Relaxed structures from a DFT study of N2O adsorbed on Ru(0001)

They can include metastable forms and reference structures, such as a clean host or a free molecule. Learned potentials proposed many of the starting structures, and made any amorphous part.

A slab (N2ORu64), relaxed in rev-vdW-DF2 with the first 32 atoms held:
67
Lattice="10.8425 0 0 -5.4212 9.3898 0 0 0 22.5" pbc="T T F"
Ru 0 1.565 6
Ru 2.711 1.565 6
Ru 5.421 1.565 6
Ru 8.132 1.565 6
Ru -1.355 3.912 6
Ru 1.355 3.912 6
Ru 4.066 3.912 6
Ru 6.777 3.912 6
Ru -2.711 6.26 6
Ru 0 6.26 6
Ru 2.711 6.26 6
Ru 5.421 6.26 6
Ru -4.066 8.607 6
Ru -1.355 8.607 6
Ru 1.355 8.607 6
Ru 4.066 8.607 6
Ru 1.355 0.783 8.138
Ru 4.066 0.783 8.138
Ru 6.777 0.783 8.138
Ru 9.487 0.783 8.138
Ru 0 3.13 8.138
Ru 2.711 3.13 8.138
Ru 5.421 3.13 8.138
Ru 8.132 3.13 8.138
Ru -1.355 5.477 8.138
Ru 1.355 5.477 8.138
Ru 4.066 5.477 8.138
Ru 6.777 5.477 8.138
Ru -2.711 7.825 8.138
Ru 0 7.825 8.138
Ru 2.711 7.825 8.138
Ru 5.421 7.825 8.138
Ru 5.429 1.554 10.234
Ru 0.004 1.566 10.272
Ru 2.711 1.567 10.283
Ru 8.123 1.553 10.289
Ru -1.338 3.909 10.272
Ru 1.364 3.907 10.268
Ru 4.066 3.917 10.268
Ru 6.799 3.918 10.258
Ru 0.013 6.245 10.275
Ru -2.71 6.256 10.265
Ru 2.714 6.256 10.276
Ru 5.43 6.257 10.271
Ru -4.059 8.604 10.268
Ru -1.346 8.588 10.259
Ru 1.358 8.62 10.287
Ru 4.071 8.605 10.269
Ru 1.347 0.76 12.334
Ru 9.464 0.778 12.339
Ru 0.005 3.122 12.332
Ru 5.436 3.192 12.32
Ru 8.188 3.151 12.33
Ru -1.36 5.474 12.327
Ru 1.362 5.472 12.331
Ru 4.073 5.52 12.329
Ru 6.79 5.483 12.325
Ru -2.702 7.821 12.33
Ru 0.012 7.762 12.328
Ru 2.703 7.848 12.336
Ru 5.421 7.829 12.33
Ru 3.974 0.7 12.351
Ru 6.794 0.785 12.44
Ru 2.757 3.116 12.429
N 5.252 1.555 13.617
N 4.896 2.679 14.323
O 3.53 2.837 14.333

A slab (N2ORu64), relaxed in rev-vdW-DF2 with the first 32 atoms held:
67
Lattice="10.8425 0 0 -5.4212 9.3898 0 0 0 22.5" pbc="T T F"
Ru 0 1.565 6
Ru 2.711 1.565 6
Ru 5.421 1.565 6
Ru 8.132 1.565 6
Ru -1.355 3.912 6
Ru 1.355 3.912 6
Ru 4.066 3.912 6
Ru 6.777 3.912 6
Ru -2.711 6.26 6
Ru 0 6.26 6
Ru 2.711 6.26 6
Ru 5.421 6.26 6
Ru -4.066 8.607 6
Ru -1.355 8.607 6
Ru 1.355 8.607 6
Ru 4.066 8.607 6
Ru 1.355 0.783 8.138
Ru 4.066 0.783 8.138
Ru 6.777 0.783 8.138
Ru 9.487 0.783 8.138
Ru 0 3.13 8.138
Ru 2.711 3.13 8.138
Ru 5.421 3.13 8.138
Ru 8.132 3.13 8.138
Ru -1.355 5.477 8.138
Ru 1.355 5.477 8.138
Ru 4.066 5.477 8.138
Ru 6.777 5.477 8.138
Ru -2.711 7.825 8.138
Ru 0 7.825 8.138
Ru 2.711 7.825 8.138
Ru 5.421 7.825 8.138
Ru 4.077 8.601 10.235
Ru -0.003 1.562 10.278
Ru 2.722 1.568 10.265
Ru 5.416 1.568 10.271
Ru 8.149 1.562 10.286
Ru -1.354 3.914 10.263
Ru 1.361 3.908 10.269
Ru 4.077 3.903 10.262
Ru 6.782 3.906 10.266
Ru -2.701 6.256 10.262
Ru 0.003 6.256 10.271
Ru 2.714 6.267 10.288
Ru 5.426 6.269 10.282
Ru -4.067 8.593 10.275
Ru -1.35 8.603 10.275
Ru 1.37 8.593 10.282
Ru 1.406 0.81 12.322
Ru 4.06 0.77 12.327
Ru 6.733 0.808 12.322
Ru -0.014 3.115 12.333
Ru 2.708 3.135 12.328
Ru 5.416 3.11 12.326
Ru 8.154 3.09 12.328
Ru 4.046 5.415 12.319
Ru -1.327 5.476 12.324
Ru 1.365 5.491 12.334
Ru -2.726 7.846 12.326
Ru 0.023 7.819 12.335
Ru 9.487 0.879 12.396
Ru 6.771 5.488 12.442
Ru 2.625 7.778 12.399
Ru 5.489 7.809 12.384
O 4.06 8.612 13.508
N 6.803 5.442 14.418
N 6.813 5.429 15.537

A slab (N2ORu64), relaxed in rev-vdW-DF2 with the first 32 atoms held:
67
Lattice="10.8425 0 0 -5.4212 9.3898 0 0 0 22.5" pbc="T T F"
Ru 0 1.565 6
Ru 2.711 1.565 6
Ru 5.421 1.565 6
Ru 8.132 1.565 6
Ru -1.355 3.912 6
Ru 1.355 3.912 6
Ru 4.066 3.912 6
Ru 6.777 3.912 6
Ru -2.711 6.26 6
Ru 0 6.26 6
Ru 2.711 6.26 6
Ru 5.421 6.26 6
Ru -4.066 8.607 6
Ru -1.355 8.607 6
Ru 1.355 8.607 6
Ru 4.066 8.607 6
Ru 1.355 0.783 8.138
Ru 4.066 0.783 8.138
Ru 6.777 0.783 8.138
Ru 9.487 0.783 8.138
Ru 0 3.13 8.138
Ru 2.711 3.13 8.138
Ru 5.421 3.13 8.138
Ru 8.132 3.13 8.138
Ru -1.355 5.477 8.138
Ru 1.355 5.477 8.138
Ru 4.066 5.477 8.138
Ru 6.777 5.477 8.138
Ru -2.711 7.825 8.138
Ru 0 7.825 8.138
Ru 2.711 7.825 8.138
Ru 5.421 7.825 8.138
Ru 5.428 6.262 10.234
Ru 5.428 1.549 10.274
Ru 0.006 1.564 10.263
Ru 2.713 1.558 10.274
Ru 8.136 1.56 10.266
Ru -1.347 3.902 10.262
Ru 1.358 3.908 10.272
Ru 4.067 3.921 10.279
Ru 6.784 3.917 10.289
Ru 2.725 6.249 10.29
Ru -2.711 6.252 10.282
Ru 0.008 6.257 10.268
Ru -4.076 8.606 10.272
Ru -1.341 8.604 10.265
Ru 1.356 8.611 10.26
Ru 4.085 8.599 10.278
Ru 1.364 0.756 12.326
Ru 4.059 0.78 12.327
Ru 6.759 0.785 12.325
Ru 0.019 3.148 12.325
Ru 2.72 3.146 12.334
Ru 5.422 3.069 12.324
Ru 8.11 3.162 12.326
Ru -1.374 5.471 12.332
Ru 1.378 5.476 12.334
Ru 0.003 7.812 12.331
Ru 2.655 7.832 12.316
Ru -2.659 7.853 12.322
Ru 9.497 0.769 12.445
Ru 3.985 5.424 12.4
Ru 6.86 5.429 12.394
Ru 5.442 7.891 12.387
O 5.426 6.247 13.51
N 9.475 0.813 14.422
N 9.466 0.83 15.541

A slab (N2ORu64), relaxed in rev-vdW-DF2 with the first 32 atoms held:
67
Lattice="10.8425 0 0 -5.4212 9.3898 0 0 0 22.5" pbc="T T F"
Ru 0 1.565 6
Ru 2.711 1.565 6
Ru 5.421 1.565 6
Ru 8.132 1.565 6
Ru -1.355 3.912 6
Ru 1.355 3.912 6
Ru 4.066 3.912 6
Ru 6.777 3.912 6
Ru -2.711 6.26 6
Ru 0 6.26 6
Ru 2.711 6.26 6
Ru 5.421 6.26 6
Ru -4.066 8.607 6
Ru -1.355 8.607 6
Ru 1.355 8.607 6
Ru 4.066 8.607 6
Ru 1.355 0.783 8.138
Ru 4.066 0.783 8.138
Ru 6.777 0.783 8.138
Ru 9.487 0.783 8.138
Ru 0 3.13 8.138
Ru 2.711 3.13 8.138
Ru 5.421 3.13 8.138
Ru 8.132 3.13 8.138
Ru -1.355 5.477 8.138
Ru 1.355 5.477 8.138
Ru 4.066 5.477 8.138
Ru 6.777 5.477 8.138
Ru -2.711 7.825 8.138
Ru 0 7.825 8.138
Ru 2.711 7.825 8.138
Ru 5.421 7.825 8.138
Ru 0.005 1.562 10.287
Ru 2.72 1.558 10.269
Ru 5.428 1.558 10.263
Ru 8.137 1.556 10.269
Ru -1.353 3.906 10.266
Ru 1.366 3.906 10.265
Ru 4.073 3.909 10.265
Ru 6.783 3.909 10.265
Ru -2.7 6.255 10.264
Ru 0.005 6.261 10.26
Ru 2.714 6.258 10.263
Ru 5.428 6.252 10.273
Ru -4.061 8.602 10.274
Ru -1.348 8.604 10.261
Ru 1.363 8.604 10.262
Ru 4.076 8.603 10.272
Ru 1.369 0.769 12.329
Ru 4.062 0.789 12.324
Ru 6.785 0.789 12.324
Ru 9.482 0.768 12.332
Ru 0.001 3.1 12.343
Ru 2.735 3.112 12.325
Ru 5.422 3.128 12.33
Ru 8.109 3.109 12.327
Ru 4.054 5.468 12.326
Ru 6.789 5.47 12.326
Ru -2.726 7.831 12.326
Ru 2.736 7.832 12.327
Ru 5.423 7.812 12.332
Ru -1.386 5.433 12.372
Ru 1.378 5.442 12.368
Ru 0.006 7.835 12.39
N 0.019 5.343 13.9
O -0.012 7.483 14.43
N -0.054 6.234 14.823

A slab (N2ORu64), relaxed in rev-vdW-DF2 with the first 32 atoms held:
67
Lattice="10.8425 0 0 -5.4212 9.3898 0 0 0 22.5" pbc="T T F"
Ru 0 1.565 6
Ru 2.711 1.565 6
Ru 5.421 1.565 6
Ru 8.132 1.565 6
Ru -1.355 3.912 6
Ru 1.355 3.912 6
Ru 4.066 3.912 6
Ru 6.777 3.912 6
Ru -2.711 6.26 6
Ru 0 6.26 6
Ru 2.711 6.26 6
Ru 5.421 6.26 6
Ru -4.066 8.607 6
Ru -1.355 8.607 6
Ru 1.355 8.607 6
Ru 4.066 8.607 6
Ru 1.355 0.783 8.138
Ru 4.066 0.783 8.138
Ru 6.777 0.783 8.138
Ru 9.487 0.783 8.138
Ru 0 3.13 8.138
Ru 2.711 3.13 8.138
Ru 5.421 3.13 8.138
Ru 8.132 3.13 8.138
Ru -1.355 5.477 8.138
Ru 1.355 5.477 8.138
Ru 4.066 5.477 8.138
Ru 6.777 5.477 8.138
Ru -2.711 7.825 8.138
Ru 0 7.825 8.138
Ru 2.711 7.825 8.138
Ru 5.421 7.825 8.138
Ru -1.345 8.601 10.248
Ru -0.002 1.566 10.279
Ru 2.722 1.562 10.276
Ru 5.419 1.559 10.273
Ru 8.14 1.567 10.273
Ru -1.353 3.904 10.273
Ru 1.364 3.907 10.27
Ru 4.07 3.909 10.264
Ru 6.778 3.912 10.27
Ru -2.707 6.265 10.273
Ru 0.004 6.254 10.259
Ru 2.717 6.256 10.262
Ru 5.427 6.258 10.264
Ru -4.058 8.599 10.276
Ru 1.362 8.607 10.259
Ru 4.074 8.603 10.27
Ru 1.311 0.808 12.325
Ru 6.819 0.798 12.326
Ru 9.474 0.772 12.329
Ru 0.003 3.147 12.329
Ru 2.715 3.138 12.332
Ru 5.411 3.114 12.329
Ru 8.12 3.137 12.33
Ru -1.347 5.433 12.327
Ru 1.359 5.483 12.323
Ru 4.068 5.476 12.325
Ru 6.785 5.494 12.33
Ru 2.707 7.819 12.323
Ru 5.417 7.817 12.332
Ru 4.04 0.876 12.412
Ru -2.806 7.801 12.412
Ru 0.072 7.784 12.407
N -1.796 8.861 13.779
N -0.647 8.197 14.229
O -0.402 8.052 15.404
